Relaxed crystal structures

Ca7Mg (Fm-3m), relaxed in r2SCAN:
{"group": "Fm-3m", "cell": {"a": 10.879}, "sites": [["Mg", "4a", 0, 0, 0], ["Ca", "4b", 0.5, 0.5, 0.5], ["Ca", "24d", 0, 0.25, 0.25]]}

LiCa3 (P4/mmm), relaxed in r2SCAN:
{"group": "P4/mmm", "cell": {"a": 3.991, "c": 9.487}, "sites": [["Li", "1a", 0, 0, 0], ["Ca", "2h", 0.5, 0.5, 0.211], ["Ca", "1b", 0, 0, 0.5]]}

KCa7 (Im-3m), relaxed in r2SCAN:
{"group": "Im-3m", "cell": {"a": 8.998}, "sites": [["K", "2a", 0, 0, 0], ["Ca", "6b", 0, 0.5, 0.5], ["Ca", "8c", 0.25, 0.25, 0.25]]}
